Relaxed structures from a DFT study of an O vacancy near the interface of amorphous Al2O3 on amorphous InGaZn4O7

They can include metastable forms and reference structures, such as a clean host or a free molecule. Learned potentials proposed many of the starting structures, and made any amorphous part.

A periodic cell (Al52Ga11In11O154Zn44), relaxed in r2SCAN:
272
Lattice="11 0 0 0 11 0 0 0 25.5228" pbc="T T T"
O 2.174 0.319 0.003
Zn 3.562 4.394 0.048
Al 3.617 1.35 0.06
Zn 0.556 1.332 0.224
O 5.515 3.89 0.175
O 8.56 7.754 0.175
Al 10.681 4.579 0.351
Zn 2.245 6.966 0.378
Zn 10.516 7.903 0.445
Zn 5.085 8.631 0.38
Ga 6.642 0.5 0.516
O 7.001 9.729 0.584
In 7.561 5.815 0.667
O 3.203 8.837 0.794
Zn 8.62 2.297 1.436
O 2.991 5.6 1.447
O 6.008 7.196 1.432
O 3.957 1.866 1.718
O 10.426 1.552 1.852
O 6.873 1.359 2.128
O 7.763 3.979 2.072
O 10.854 4.472 2.142
O 0.868 7.603 2.098
In 7.746 8.453 2.128
In 5.702 3.194 2.286
Zn 4.462 6.518 2.393
Zn 1.353 5.701 2.592
O 8.692 6.599 2.568
Zn 2.364 8.894 2.642
Zn 10.733 10.895 2.832
O 9.538 9.366 2.972
Ga 3.055 0.948 3.072
O 1.681 10.676 3.054
Zn 0.338 2.781 3.176
O 4.875 4.879 3.34
Zn 10.487 7.684 3.544
In 8.947 4.822 3.649
O 3.8 7.905 3.636
O 6.947 9.561 3.678
O 2.166 2.433 3.816
O 4.411 10.979 3.84
Zn 6.318 0.609 3.857
O 5.493 2.507 4.397
O 1.951 5.461 4.457
Zn 5.26 8.947 4.487
Ga 8.65 10.007 4.622
O 10.208 3.369 4.715
In 3.429 3.846 4.681
O 10.29 0.159 4.82
Zn 5.736 5.763 4.855
O 0.932 8.373 4.859
O 9.957 6.303 5.052
Zn 2.613 7.297 5.093
O 7.564 5.023 5.279
Zn 1.027 10.318 5.273
O 7.668 0.428 5.37
O 6.347 7.381 5.634
Zn 4.324 0.55 5.709
In 0.382 4.824 5.768
O 8.929 8.633 5.819
Zn 9.451 1.57 5.934
Ga 8.132 6.86 5.941
O 4.65 4.662 6.109
O 2.473 0.263 6.195
In 6.468 3.242 6.181
O 5.039 9.757 6.247
In 10.765 7.954 6.618
O 1.851 3.589 6.677
O 3.288 7.715 6.846
Zn 6.65 10.784 6.925
Zn 1.547 1.66 7.039
O 5.429 1.46 7.06
O 8.229 2.484 7.143
Zn 5.391 8.154 7.323
O 0.583 6.17 7.442
O 0.807 9.53 7.43
Zn 2.894 9.604 7.399
O 10.735 1.492 7.613
O 8.729 6.882 7.764
Zn 4.694 5.127 7.986
O 6.268 4.048 8.204
Zn 2.366 6.79 8.23
O 6.767 9.564 8.419
Ga 2.002 3.84 8.541
Zn 4.274 1.18 8.601
Zn 9.729 2.876 8.56
O 5.57 6.75 8.639
Zn 0.087 10.841 8.648
Zn 7.016 2.356 8.78
O 2.603 2.127 8.914
Zn 7.308 5.632 8.852
Zn 10.252 5.73 8.953
O 3.892 10.29 8.957
O 3.134 5.137 9.147
In 8.36 8.494 9.218
O 0.414 4.017 9.417
O 8.802 4.479 9.352
O 9.535 10.152 9.685
O 2.315 7.767 9.827
O 5.725 1.414 9.944
O 8.564 2.06 10.082
Zn 5.691 10.146 10.068
O 10.407 7.171 10.247
O 1.191 10.979 10.276
O 7.515 7.052 10.47
Zn 5.507 7.067 10.566
In 2.861 9.598 10.714
Ga 8.552 0.378 10.802
In 2.182 1.71 10.995
Ga 1.06 7.276 11.041
Ga 8.432 3.716 11.114
Zn 3.587 5.204 11.22
O 4.759 8.736 11.265
O 7.191 10.307 11.3
Ga 5.438 2.506 11.379
O 6.603 3.972 11.353
Zn 0.455 4.412 11.378
Zn 10.797 10.014 11.42
O 3.748 3.257 11.541
O 3.54 0.319 11.794
O 9.65 4.951 11.835
Zn 8.979 6.936 11.769
O 1.756 5.793 12.016
O 1.191 8.814 12.046
O 9.747 0.431 12.189
O 0.739 2.667 12.154
O 9.396 8.653 12.648
Zn 6.289 5.429 12.686
O 8.461 2.682 12.866
Zn 4.807 7.678 12.961
Zn 7.738 9.584 13.008
O 5.664 1.643 13.11
Ga 10.184 1.994 13.118
Al 4.157 0.54 13.406
O 7.969 6.219 13.574
Zn 0.004 8.583 13.687
Zn 9.623 5.249 13.789
O 3.06 7.507 13.843
Zn 4.298 3.29 13.996
Al 1.998 6.075 14.002
Ga 7.11 2.491 14.091
Zn 1.573 2.682 14.143
O 6.334 8.31 14.1
O 2.711 4.436 14.212
O 0.216 6.664 14.197
O 3.206 1.675 14.25
O 6.157 4.133 14.276
O 4.235 9.993 14.322
O 0.215 1.23 14.385
O 10.518 3.716 14.385
O 7.21 10.62 14.59
O 1.254 9.607 14.816
Al 7.579 7.3 14.947
Al 2.883 8.909 14.906
Al 5.785 9.756 15.245
Al 0.378 10.986 15.53
O 7.789 1.901 15.728
O 9.059 7.817 15.815
Al 8.132 0.193 15.945
O 9.716 10.421 15.933
Al 5.888 4.788 16.023
O 4.341 5.706 15.992
O 1.812 6.018 15.964
Al 0.171 6.716 16.028
O 4.59 3.254 16.117
Al 10.751 3.772 16.104
Al 2.959 4.444 16.122
O 1.489 3.255 16.241
O 6.829 6.377 16.224
O 5.323 0.165 16.541
O 10.094 5.416 16.57
O 3.19 8.41 16.564
O 6.37 8.906 16.695
O 7.388 4.151 16.948
O 0.915 0.527 17.036
Al 9.727 8.966 16.953
Al 4.83 1.794 17.075
O 0.33 8.195 17.052
O 9.843 2.852 17.231
Al 3.507 6.499 17.394
Al 1.611 1.995 17.513
Al 7.95 2.527 17.507
Al 8.526 5.378 17.515
O 7.738 0.039 17.699
Al 6.417 7.466 17.79
Al 1.926 8.66 17.805
O 3.283 1.542 17.923
O 3.06 4.731 17.912
Al 6.08 10.257 17.965
O 6.154 2.34 18.184
O 5.02 6.561 18.426
O 7.777 6.607 18.561
O 2.418 7.207 18.615
O 9.468 9.433 18.654
O 2.216 10.038 18.826
O 1.085 2.939 18.907
O 8.77 1.911 19.094
Al 10.187 3.077 19.092
O 9.162 4.58 19.071
O 5.981 8.83 19.073
Al 8.934 0.148 19.229
Al 3.325 0.349 19.238
O 5.085 0.138 19.317
Al 2.5 4.184 19.466
Al 5.733 3.097 19.703
O 6.449 4.691 20.041
O 3.933 3.107 20.092
O 1.132 5.294 20.065
Al 8.182 5.623 20.141
Al 5.188 5.934 20.071
O 0.722 8.411 20.143
Al 9.995 8.506 20.054
O 10.67 0.256 20.253
Al 2.021 6.965 20.327
Al 1.179 10.143 20.413
O 9.336 6.992 20.461
O 7.75 10.81 20.549
O 3.566 5.582 20.631
Al 5.039 8.647 20.566
O 2.445 0.423 20.782
Al 6.098 0.347 20.852
O 10.527 3.034 20.934
O 3.307 8.341 20.977
O 5.9 2.071 21.136
O 5.853 7.159 21.184
Al 0.567 4.363 21.423
O 9.512 9.187 21.639
Al 10.739 1.433 21.663
O 5.298 9.988 21.661
Al 4.253 2.634 21.838
O 2.185 3.761 22.047
O 8.368 5.543 22.019
O 1.829 6.641 22.14
Al 9.026 7.295 22.186
Al 8.4 10.487 22.223
O 0.948 10.067 22.356
O 9.231 1.13 22.522
Al 3.281 5.335 22.506
Al 2.347 0.319 22.577
O 3.959 1.149 22.766
O 4.712 4.082 22.812
Al 2.97 8.071 22.751
O 1.064 1.616 22.931
O 6.835 0.325 23.001
O 10.784 4.81 22.967
O 7.631 7.933 23.009
Al 5.972 7.216 23.082
O 4.208 6.828 23.158
Al 8.95 4.581 23.342
O 10.434 7.492 23.275
O 7.549 3.376 23.404
Al 10.614 9.309 23.375
Al 5.068 10.571 23.388
O 3.253 9.85 23.494
Al 7.901 1.657 23.56
Al 0.818 6.356 23.663
Al 1.642 3.26 23.778
O 8.961 9.947 23.893
Al 6.034 4.213 24.004
O 2.277 5.089 24.093
O 5.752 8.868 24.097
O 6.532 5.877 24.21
O 1.94 7.863 24.233
Al 7.699 8.888 24.557
O 3.02 2.735 24.767
Al 2.119 9.569 25.021
O 5.045 0.418 25.09
O 0.393 3.156 25.114
O 9.072 4.734 25.128
O 0.295 9.537 25.089
O 8.02 1.474 25.288
O 0.341 6.147 25.433

A periodic cell (Al52Ga11In11O154Zn44, charge +1, net moment 1 μB), relaxed in r2SCAN:
272
Lattice="11 0 0 0 11 0 0 0 25.5228" pbc="T T T"
O 2.188 0.321 0.017
Al 3.629 1.354 0.049
Zn 3.578 4.392 0.05
Zn 0.561 1.331 0.193
O 5.526 3.892 0.172
O 8.569 7.759 0.181
Zn 2.279 6.944 0.342
Al 10.688 4.584 0.352
Zn 10.527 7.906 0.435
Zn 5.096 8.638 0.382
Ga 6.652 0.503 0.518
O 7.01 9.732 0.591
In 7.567 5.823 0.661
O 3.212 8.831 0.789
Zn 8.625 2.311 1.417
O 2.998 5.6 1.448
O 6.016 7.202 1.437
O 3.969 1.873 1.709
O 10.429 1.558 1.831
O 6.884 1.361 2.131
O 7.767 3.985 2.062
O 10.854 4.476 2.144
O 0.866 7.608 2.102
In 7.747 8.455 2.131
In 5.716 3.193 2.272
Zn 4.469 6.518 2.385
Zn 1.354 5.71 2.574
O 8.696 6.604 2.576
Zn 2.368 8.881 2.614
Zn 10.693 10.898 2.782
Ga 3.061 0.951 3.042
O 9.538 9.36 2.986
O 1.673 10.674 3.039
Zn 0.333 2.781 3.165
O 4.881 4.873 3.324
Zn 10.483 7.671 3.526
In 8.943 4.819 3.638
O 3.8 7.905 3.63
O 6.955 9.574 3.682
O 2.16 2.417 3.808
O 4.399 10.979 3.839
Zn 6.32 0.612 3.857
O 5.493 2.499 4.389
O 1.948 5.465 4.448
Zn 5.258 8.958 4.457
In 3.427 3.844 4.642
Ga 8.657 10.007 4.633
O 10.199 3.372 4.707
O 10.299 0.166 4.803
Zn 5.747 5.756 4.833
O 0.95 8.397 4.857
O 9.95 6.33 5.049
Zn 2.622 7.292 5.084
Zn 1.094 10.354 5.077
O 7.567 5.014 5.278
O 7.67 0.424 5.385
O 6.361 7.381 5.598
Zn 4.3 0.535 5.709
In 0.371 4.831 5.743
Zn 9.432 1.563 5.926
Ga 8.144 6.859 5.926
O 8.926 8.657 5.87
O 4.638 4.66 6.081
O 2.439 0.209 6.196
In 6.455 3.238 6.165
O 5.034 9.749 6.233
O 1.805 3.545 6.641
In 10.793 7.992 6.594
O 3.282 7.696 6.849
Zn 6.636 10.767 6.923
Zn 1.487 1.617 6.993
O 5.405 1.446 7.064
O 8.211 2.486 7.14
Zn 5.361 8.123 7.252
O 0.561 6.17 7.424
Zn 2.864 9.586 7.409
O 10.697 1.456 7.624
O 0.845 9.395 7.639
O 8.691 6.846 7.762
Zn 4.661 5.106 7.953
O 6.234 4.032 8.196
Zn 2.304 6.817 8.228
O 6.745 9.571 8.446
Ga 1.939 3.793 8.488
Zn 4.228 1.184 8.588
Zn 9.689 2.861 8.556
O 5.565 6.73 8.576
Zn 0.059 10.818 8.659
Zn 6.977 2.333 8.753
Zn 7.289 5.609 8.815
O 2.547 2.094 8.904
Zn 10.219 5.73 8.915
O 3.884 10.276 8.978
O 3.08 5.098 9.076
In 8.373 8.489 9.153
O 0.374 4.011 9.398
O 8.775 4.476 9.359
O 9.49 10.156 9.705
O 5.677 1.44 9.946
O 2.406 7.65 9.914
O 8.508 2.063 10.084
Zn 5.677 10.242 10.063
O 10.397 7.164 10.226
O 1.158 10.956 10.297
Zn 5.56 7.31 10.389
O 7.509 7.075 10.452
In 2.819 9.577 10.705
Ga 8.51 0.384 10.813
In 2.147 1.677 10.995
Ga 1.032 7.266 11.044
Ga 8.387 3.719 11.105
Zn 3.272 5.058 11.07
O 4.736 8.718 11.313
Ga 5.408 2.537 11.384
O 6.549 4.033 11.368
Zn 0.359 4.386 11.353
Zn 10.753 10.008 11.436
O 7.122 10.363 11.352
O 3.697 3.233 11.501
O 3.526 0.289 11.79
O 9.589 4.97 11.845
Zn 8.972 6.967 11.752
O 1.685 5.765 12.026
O 1.171 8.804 12.037
O 0.709 2.665 12.14
O 9.705 0.436 12.201
O 9.399 8.673 12.643
Zn 6.494 5.361 12.819
O 8.431 2.692 12.861
Zn 7.762 9.63 13.028
O 5.633 1.671 13.112
Ga 10.161 2 13.124
Zn 4.81 7.865 13.055
Al 4.143 0.531 13.398
O 8.025 6.268 13.626
Zn 0.005 8.589 13.696
Zn 9.681 5.282 13.799
O 3.059 7.506 13.849
Al 2.003 6.068 14.031
Ga 7.11 2.452 14.115
Zn 1.563 2.686 14.142
Zn 4.307 3.261 14.075
O 6.38 8.346 14.127
O 3.186 1.655 14.248
O 2.724 4.428 14.212
O 0.22 6.675 14.2
O 6.181 4.111 14.332
O 4.255 9.973 14.316
O 0.209 1.225 14.372
O 10.515 3.708 14.387
O 7.211 10.673 14.601
O 1.261 9.612 14.812
Al 2.878 8.906 14.928
Al 7.605 7.336 15.003
Al 5.804 9.793 15.282
Al 0.386 10.992 15.529
O 7.81 1.916 15.749
O 9.11 7.81 15.842
O 9.725 10.419 15.935
Al 8.152 0.208 15.968
O 4.341 5.701 16.003
O 1.801 6.013 15.957
Al 0.16 6.731 16.041
O 4.589 3.246 16.14
Al 10.753 3.766 16.112
Al 2.949 4.449 16.139
Al 5.898 4.795 16.067
O 1.492 3.252 16.244
O 6.818 6.395 16.234
O 5.329 0.163 16.56
O 10.104 5.411 16.575
O 3.209 8.414 16.576
O 6.438 8.926 16.706
O 0.923 0.529 17.034
O 7.399 4.165 16.982
Al 9.756 8.981 16.978
Al 4.837 1.793 17.108
O 0.356 8.206 17.065
O 9.85 2.854 17.248
Al 3.534 6.494 17.421
Al 1.618 1.994 17.525
Al 7.958 2.533 17.536
Al 8.558 5.371 17.549
O 7.755 0.068 17.718
Al 6.437 7.474 17.807
Al 1.947 8.664 17.826
O 3.288 1.542 17.939
O 3.061 4.736 17.922
Al 6.107 10.271 17.994
O 6.163 2.348 18.2
O 5.046 6.55 18.434
O 7.801 6.615 18.568
O 2.441 7.209 18.627
O 9.479 9.446 18.669
O 2.235 10.048 18.837
O 1.095 2.941 18.917
O 8.779 1.927 19.123
Al 10.203 3.081 19.113
O 9.187 4.589 19.096
O 5.975 8.831 19.073
O 5.106 0.152 19.333
Al 8.954 0.164 19.254
Al 3.343 0.356 19.259
Al 2.51 4.186 19.481
Al 5.749 3.104 19.724
O 3.946 3.112 20.101
O 6.468 4.697 20.057
O 1.143 5.298 20.069
Al 5.203 5.935 20.088
O 0.735 8.418 20.141
Al 10.007 8.514 20.066
Al 8.196 5.631 20.16
O 10.683 0.265 20.261
Al 2.031 6.968 20.336
Al 1.193 10.15 20.423
O 9.348 7.001 20.474
O 3.578 5.588 20.639
Al 5.041 8.653 20.575
O 7.759 10.809 20.557
O 2.454 0.432 20.795
Al 6.114 0.357 20.883
O 10.544 3.039 20.95
O 3.311 8.347 20.982
O 5.911 2.082 21.155
O 5.862 7.168 21.192
Al 0.579 4.374 21.431
Al 10.751 1.438 21.677
O 9.53 9.197 21.65
O 5.299 9.992 21.668
Al 4.258 2.641 21.85
O 8.378 5.554 22.032
O 2.195 3.767 22.055
O 1.835 6.645 22.145
Al 9.034 7.303 22.198
Al 8.41 10.489 22.232
O 0.959 10.073 22.362
O 9.239 1.133 22.526
Al 3.292 5.345 22.515
Al 2.357 0.325 22.587
O 3.967 1.156 22.779
O 4.719 4.093 22.818
Al 2.974 8.08 22.754
O 1.073 1.619 22.949
O 6.84 0.331 22.993
O 10.795 4.82 22.974
O 7.638 7.945 23.013
Al 5.979 7.228 23.088
O 4.214 6.841 23.166
Al 8.962 4.584 23.346
O 10.438 7.501 23.29
O 7.559 3.385 23.403
Al 10.622 9.32 23.381
Al 5.074 10.571 23.396
O 3.261 9.855 23.502
Al 7.905 1.665 23.555
Al 0.819 6.362 23.664
Al 1.651 3.269 23.783
O 8.969 9.956 23.903
Al 6.046 4.222 24.002
O 2.289 5.101 24.102
O 5.762 8.876 24.102
O 6.537 5.887 24.215
O 1.938 7.875 24.232
Al 7.709 8.894 24.563
O 3.027 2.74 24.767
Al 2.127 9.574 25.024
O 5.056 0.417 25.094
O 0.4 3.163 25.115
O 9.08 4.739 25.131
O 0.302 9.552 25.098
O 8.021 1.478 25.282
O 0.353 6.15 25.438

A periodic cell (Al52Ga11In11O154Zn44, charge +2), relaxed in r2SCAN:
272
Lattice="11 0 0 0 11 0 0 0 25.5228" pbc="T T T"
O 2.196 0.318 0.014
Al 3.636 1.351 0.04
Zn 3.59 4.382 0.049
Zn 0.561 1.321 0.172
O 5.536 3.893 0.166
O 8.572 7.754 0.184
Al 10.69 4.581 0.348
Zn 2.312 6.918 0.301
Zn 10.534 7.901 0.425
Zn 5.102 8.642 0.382
Ga 6.659 0.5 0.516
O 7.014 9.73 0.594
In 7.567 5.824 0.652
O 3.217 8.819 0.781
Zn 8.631 2.317 1.4
O 3.001 5.592 1.444
O 6.021 7.201 1.438
O 3.972 1.875 1.702
O 10.429 1.556 1.817
O 6.892 1.363 2.129
O 7.764 3.987 2.051
O 10.847 4.473 2.144
O 0.855 7.607 2.098
In 7.746 8.453 2.13
In 5.721 3.186 2.253
Zn 4.47 6.517 2.37
Zn 1.348 5.713 2.547
O 8.702 6.609 2.587
Zn 2.355 8.87 2.586
Zn 10.677 10.894 2.757
Ga 3.059 0.945 3.02
O 9.531 9.358 2.996
O 1.668 10.671 3.015
Zn 0.331 2.773 3.15
O 4.883 4.862 3.301
Zn 10.467 7.658 3.499
In 8.942 4.809 3.62
O 3.793 7.904 3.612
O 6.955 9.585 3.676
Zn 6.329 0.613 3.847
O 2.155 2.401 3.807
O 4.397 10.976 3.827
O 5.479 2.486 4.389
O 1.942 5.458 4.429
Zn 5.233 8.994 4.4
In 3.428 3.842 4.605
Ga 8.656 10.004 4.637
O 10.191 3.365 4.697
O 10.299 0.169 4.795
Zn 5.758 5.745 4.793
O 0.95 8.405 4.838
O 9.941 6.342 5.049
Zn 2.61 7.283 5.048
Zn 1.106 10.362 5.018
O 7.568 5 5.268
O 7.664 0.417 5.395
O 6.376 7.376 5.533
Zn 4.303 0.547 5.693
In 0.361 4.834 5.715
Zn 9.414 1.565 5.898
Ga 8.149 6.853 5.902
O 8.915 8.671 5.905
In 6.446 3.245 6.144
O 4.633 4.661 6.054
O 2.436 0.198 6.181
O 5.023 9.742 6.213
O 1.775 3.526 6.615
In 10.806 8.005 6.563
O 3.256 7.688 6.824
Zn 1.442 1.603 6.918
Zn 6.623 10.735 6.917
O 5.402 1.438 7.076
O 8.197 2.49 7.123
Zn 5.304 8.059 7.122
O 0.545 6.167 7.405
Zn 2.86 9.587 7.385
O 10.679 1.448 7.614
O 8.67 6.82 7.749
O 0.851 9.359 7.683
Zn 4.636 5.076 7.931
O 6.212 4.021 8.198
Zn 2.272 6.823 8.207
Ga 1.89 3.765 8.45
Zn 9.658 2.855 8.519
O 5.561 6.72 8.484
O 6.743 9.602 8.487
Zn 4.182 1.194 8.565
Zn 0.047 10.813 8.643
Zn 6.933 2.291 8.701
Zn 7.272 5.6 8.785
O 2.511 2.088 8.913
Zn 10.202 5.733 8.879
O 3.043 5.075 9.03
O 3.874 10.276 8.973
In 8.392 8.489 9.085
O 8.761 4.471 9.341
O 0.348 4.018 9.39
O 9.478 10.149 9.707
O 5.634 1.464 9.945
O 2.4 7.615 9.912
O 8.47 2.047 10.057
Zn 5.667 10.334 10.057
O 10.374 7.141 10.227
Zn 5.595 7.546 10.157
O 1.129 10.944 10.292
O 7.482 7.109 10.413
In 2.788 9.563 10.667
Ga 8.489 0.371 10.799
In 2.108 1.658 10.995
Ga 8.364 3.689 11.042
Zn 3.04 4.924 10.979
Ga 1.01 7.264 11.036
Zn 0.272 4.382 11.339
O 4.707 8.678 11.3
Ga 5.386 2.552 11.39
O 6.528 4.06 11.388
Zn 10.735 10.013 11.439
O 7.078 10.409 11.388
O 3.667 3.221 11.503
Zn 8.934 7.008 11.722
O 3.495 0.261 11.777
O 9.505 4.961 11.86
O 1.637 5.754 12.024
O 1.163 8.8 12.025
O 0.672 2.671 12.125
O 9.675 0.446 12.197
O 9.403 8.691 12.642
O 8.376 2.689 12.887
Zn 6.95 5.03 12.989
Zn 7.794 9.687 13.043
O 5.591 1.652 13.101
Ga 10.126 2.012 13.13
Zn 4.796 8.151 13.112
Al 4.101 0.533 13.38
O 8.103 6.323 13.674
Zn 0.012 8.608 13.696
Zn 9.796 5.357 13.802
O 3.093 7.525 13.857
Zn 1.536 2.706 14.139
Zn 4.303 3.232 14.124
Al 2.047 6.082 14.067
O 6.428 8.414 14.125
O 3.143 1.648 14.23
Ga 7.091 2.276 14.158
O 2.737 4.431 14.211
O 0.266 6.705 14.221
O 4.27 9.975 14.308
O 0.178 1.236 14.371
O 10.524 3.725 14.386
O 6.201 4.001 14.406
O 7.212 10.781 14.601
O 1.268 9.633 14.802
Al 7.612 7.384 15.043
Al 2.869 8.914 14.957
Al 5.828 9.847 15.306
Al 0.385 0.007 15.53
O 7.848 1.92 15.806
O 9.13 7.815 15.869
O 9.732 10.412 15.941
Al 8.175 0.213 16.019
O 4.343 5.675 16.011
O 1.832 6.023 15.973
Al 10.761 3.768 16.119
Al 5.911 4.791 16.102
Al 0.193 6.743 16.07
O 1.497 3.25 16.249
O 4.567 3.224 16.164
Al 2.959 4.429 16.161
O 6.781 6.414 16.21
O 5.339 0.168 16.575
O 10.136 5.42 16.584
O 3.225 8.436 16.59
O 6.492 8.944 16.694
O 0.926 0.535 17.033
O 7.419 4.194 17.01
Al 9.779 8.985 17.002
O 0.384 8.222 17.074
Al 4.843 1.792 17.152
O 9.861 2.878 17.27
Al 3.542 6.471 17.436
Al 1.625 1.992 17.541
Al 7.974 2.56 17.568
Al 8.608 5.367 17.582
O 7.765 0.059 17.752
Al 6.444 7.471 17.801
O 3.064 4.725 17.938
Al 1.97 8.672 17.851
O 3.291 1.536 17.959
Al 6.122 10.274 18.018
O 6.178 2.365 18.215
O 5.063 6.528 18.429
O 7.818 6.62 18.555
O 2.458 7.206 18.632
O 9.5 9.454 18.684
O 1.105 2.937 18.932
O 2.249 10.058 18.854
O 8.794 1.931 19.137
Al 10.222 3.083 19.136
O 9.207 4.595 19.125
O 5.953 8.821 19.056
O 5.124 0.165 19.344
Al 8.97 0.168 19.279
Al 3.357 0.361 19.286
Al 2.521 4.182 19.504
Al 5.763 3.109 19.747
O 3.959 3.107 20.113
O 6.482 4.704 20.067
O 1.147 5.299 20.072
Al 5.21 5.934 20.093
O 0.748 8.419 20.141
Al 10.02 8.518 20.08
Al 8.198 5.638 20.174
O 10.694 0.27 20.273
Al 2.035 6.965 20.34
Al 1.203 10.153 20.438
O 9.343 7.012 20.479
O 3.584 5.584 20.64
Al 5.04 8.652 20.577
O 7.768 10.8 20.567
O 2.462 0.437 20.813
Al 6.129 0.359 20.91
O 10.553 3.04 20.968
O 3.312 8.345 20.982
O 5.926 2.087 21.173
O 5.868 7.172 21.189
Al 0.585 4.381 21.439
Al 10.76 1.438 21.692
O 9.548 9.201 21.663
O 5.299 9.989 21.669
Al 4.268 2.638 21.864
O 8.385 5.56 22.039
O 2.199 3.77 22.058
O 1.837 6.641 22.146
Al 9.038 7.307 22.206
Al 8.419 10.484 22.243
O 0.968 10.072 22.371
O 9.244 1.131 22.532
Al 3.298 5.346 22.519
Al 2.365 0.325 22.602
O 3.978 1.153 22.791
O 4.724 4.097 22.82
Al 2.976 8.082 22.753
O 6.842 0.329 22.987
O 1.079 1.617 22.964
O 10.801 4.824 22.981
O 7.64 7.956 23.009
Al 5.982 7.234 23.088
O 4.217 6.845 23.166
Al 8.969 4.583 23.347
O 10.439 7.503 23.3
O 7.565 3.388 23.399
Al 10.627 9.322 23.388
Al 5.077 10.564 23.4
Al 7.905 1.668 23.549
O 3.268 9.852 23.505
Al 0.818 6.362 23.663
Al 1.656 3.271 23.786
O 8.973 9.957 23.914
Al 6.054 4.226 23.996
O 2.299 5.105 24.107
O 5.768 8.876 24.105
O 6.541 5.892 24.212
O 1.934 7.878 24.225
Al 7.713 8.893 24.567
O 3.035 2.74 24.763
Al 2.13 9.571 25.025
O 5.063 0.41 25.097
O 0.407 3.162 25.117
O 9.082 4.736 25.132
O 0.306 9.557 25.105
O 8.02 1.48 25.276
O 0.362 6.145 25.441
